Relaxed structures: P42/mnm IrO2(110) on P6/mmm TaB2(10-12)

1 cell of IrO2(110) on 1 of TaB2(10-12), with [001] along [1-210]; the film is strained by −0.6% and −2.4% in the plane and +1.1% along its normal. The learned potential PET-MAD placed the film on the substrate, for up to three pairs of terminations. DFT then relaxed up to 6 Å on each side of the interface, with the rest of the substrate held and the rest of the film rigid, and the same atoms of each slab alone.

The strained slab of P42/mnm IrO2(110) alone (8 Ir and 16 O atoms), relaxed in r2SCAN+rVV10:
24
Lattice="3.082 0 0 0 6.2812 0 0 0 25.6" pbc="T T F"
O 1.536 4.568 6.767
O 3.076 0.231 7.933
O 3.076 2.658 7.981
Ir 3.077 4.586 7.958
Ir 1.535 1.447 8.052
O 1.536 4.576 9.225
O 1.535 1.31 9.963
Ir 3.076 1.391 11.197
O 3.076 3.318 11.159
Ir 1.535 4.535 11.178
O 3.076 5.745 11.208
O 1.535 1.396 12.44
O 1.535 4.532 13.159
O 3.077 0.171 14.412
Ir 1.536 1.39 14.407
O 3.076 2.606 14.407
Ir 3.076 4.53 14.403
O 1.535 4.515 15.625
O 1.534 1.4 16.358
Ir 1.534 4.551 17.546
Ir 3.075 1.41 17.636
O 3.075 3.342 17.662
O 3.075 5.757 17.681
O 1.534 1.413 18.812

The interface (16 B, 8 Ir, 16 O and 8 Ta atoms), relaxed in r2SCAN+rVV10:
48
Lattice="3.082 0 0 0 6.2812 0 0 0 38.4" pbc="T T F"
Ta 3.08 0.583 7.503
B 0.001 4.513 7.849
B 1.542 5.202 8.013
Ta 1.542 2.939 8.776
B 1.541 0.521 9.216
B 0 1.305 9.665
Ta 0.001 5.213 10.148
B 0 2.84 10.607
B 1.541 3.607 11.064
Ta 1.542 1.223 11.517
B 1.541 5.125 11.998
B 0 5.874 12.465
Ta 3.074 3.497 12.944
B 3.079 1.111 13.404
B 1.536 1.882 13.849
Ta 1.54 5.779 14.327
B 1.534 3.396 14.819
B 3.08 4.168 15.312
Ta 3.058 1.78 15.713
B 0.01 5.72 16.304
B 1.542 0.196 16.67
Ta 1.589 4.085 17.13
B 1.539 1.686 17.673
B 3.049 2.415 17.957
O 1.927 4.802 18.962
Ir 2.045 1.789 19.908
O 0.474 0.552 19.974
Ir 0.411 4.925 20.21
O 0.482 3 20.273
O 1.958 4.976 21.415
O 1.986 1.696 22.029
Ir 0.438 1.734 23.283
O 0.429 3.661 23.301
Ir 1.968 4.885 23.337
O 0.429 6.099 23.356
O 1.978 1.736 24.552
O 1.978 4.871 25.272
O 0.438 0.511 26.524
Ir 1.979 1.73 26.519
O 0.437 2.946 26.519
Ir 0.437 4.87 26.515
O 1.978 4.854 27.738
O 1.977 1.739 28.47
Ir 0.436 1.75 29.748
Ir 1.977 4.891 29.658
O 0.436 3.681 29.774
O 0.436 6.097 29.793
O 1.977 1.752 30.924
